Relaxed point defects in AlLiV4Mg4O10 (C2/m)

Each is one defect in a periodic cell, named by the atoms that it adds and removes. Nearby atoms may have rearranged, and its site needn't be the most stable one. Unless it was free, the lattice is the bulk crystal's, which may come from another functional.

One V vacancy (Al6Li6Mg24O60V23, net moment 5 μB), relaxed in r2SCAN+U:
119
Lattice="6.5666 -4.26 -6.6445 -6.7104 -4.26 -6.6723 -13.4928 0 -20.0029" pbc="T T T"
O -14.876 -6.391 -29.372
Mg -12.893 -6.433 -28.666
O -10.942 -6.585 -28.041
V -8.947 -6.391 -27.322
Mg -13.578 -4.272 -26.663
O -13.556 -6.369 -26.648
O -18.142 -4.26 -26.263
V -11.517 -6.392 -25.981
O -11.377 -4.26 -25.948
O -9.523 -6.225 -25.26
Li -16.322 -4.265 -25.305
Al -9.535 -4.265 -25.309
O -14.207 -4.256 -24.732
O -7.742 -4.26 -24.72
Mg -7.513 -6.327 -24.646
V -12.202 -4.258 -23.976
O -12.213 -6.41 -23.942
O -10.145 -4.261 -23.442
Mg -16.871 -2.234 -23.358
Mg -10.187 -6.381 -23.323
Mg -10.186 -2.14 -23.329
O -16.819 -4.257 -23.169
O -8.169 -6.391 -22.693
V -14.807 -4.256 -22.651
O -14.822 -2.117 -22.711
V -8.173 -4.259 -22.605
Mg -6.183 -6.338 -21.996
Mg -12.827 -2.152 -21.978
O -12.786 -4.257 -21.903
O -6.132 -4.257 -21.826
Al -4.252 -4.252 -21.387
O -10.858 -1.934 -21.403
Li -10.85 -4.216 -21.304
V -8.871 -6.388 -20.661
O -15.616 -4.257 -20.669
V -8.873 -2.131 -20.662
O -8.854 -4.261 -20.465
O -6.838 -6.411 -19.975
Mg -13.489 -4.246 -20.007
Mg -6.838 -4.248 -19.966
O -13.472 -2.134 -19.991
Mg -13.428 -0.006 -19.924
O -4.826 -4.258 -19.452
V -4.797 -6.375 -19.319
V -11.433 -2.108 -19.327
O -11.332 -4.267 -19.248
Al -9.479 -4.253 -18.66
Li -2.873 -4.176 -18.727
O -2.814 -6.594 -18.585
O -9.451 -6.187 -18.6
O -9.453 -2.341 -18.596
Mg -7.501 -6.408 -18.015
O -14.011 -4.276 -18.032
O -7.583 -4.265 -18.03
Mg -7.501 -2.073 -17.998
V -5.487 -4.274 -17.36
O -5.495 -6.445 -17.27
V -12.112 -4.267 -17.307
O -12.127 -2.326 -17.296
O -10.128 -4.281 -16.798
Mg -10.164 -2.019 -16.686
Mg -3.463 -6.365 -16.641
O -3.54 -4.261 -16.521
O -1.462 -6.392 -16.028
V -1.466 -4.255 -15.982
O -8.112 -2.14 -16.033
V -8.146 -4.254 -15.938
Mg -6.118 -6.42 -15.286
O -6.046 -4.267 -15.268
O 0.547 -4.268 -15.261
Mg -6.117 -2.089 -15.305
O -4.154 -6.171 -14.712
Al -4.126 -4.26 -14.654
O -4.154 -2.35 -14.706
O -10.8 -1.925 -14.722
Li -10.785 -4.236 -14.626
V -2.161 -6.399 -13.985
O -2.279 -4.262 -14.008
V -8.812 -2.116 -14.007
O -8.786 -4.256 -13.824
O -0.123 -6.379 -13.308
Mg -6.776 -4.262 -13.329
Mg -0.115 -4.26 -13.329
O -6.766 -2.126 -13.321
O -4.772 -4.26 -12.828
V -4.732 -6.394 -12.652
V -4.724 -2.135 -12.66
O 2.013 -4.251 -12.576
Al -9.407 -4.261 -12.001
Li -2.766 -4.341 -12.03
O -2.74 -6.556 -11.935
O -7.513 -4.254 -11.386
O -0.665 -4.247 -11.363
Mg -7.433 -2.111 -11.356
Mg -0.726 -6.457 -11.317
V -5.419 -4.245 -10.712
O 1.224 -6.193 -10.616
V 1.235 -4.253 -10.625
O -5.425 -2.075 -10.618
O 3.217 -4.237 -10.119
Mg -3.39 -2.158 -9.989
O -3.465 -4.26 -9.887
O -1.388 -2.126 -9.371
V -8.071 -4.265 -9.273
V -1.388 -4.267 -9.342
O -5.979 -4.254 -8.634
O 0.618 -4.255 -8.605
Mg -6.045 -2.122 -8.629
O -4.077 -2.332 -8.075
Al -4.046 -4.267 -8.004
Li 2.566 -4.326 -7.912
O -2.185 -4.26 -7.391
V -2.101 -2.132 -7.33
O 4.582 -4.261 -7.15
O -0.063 -2.138 -6.655
V -4.649 -2.154 -5.999
O -2.671 -1.913 -5.271
Mg -0.719 -2.181 -4.67
O 1.278 -2.109 -3.952
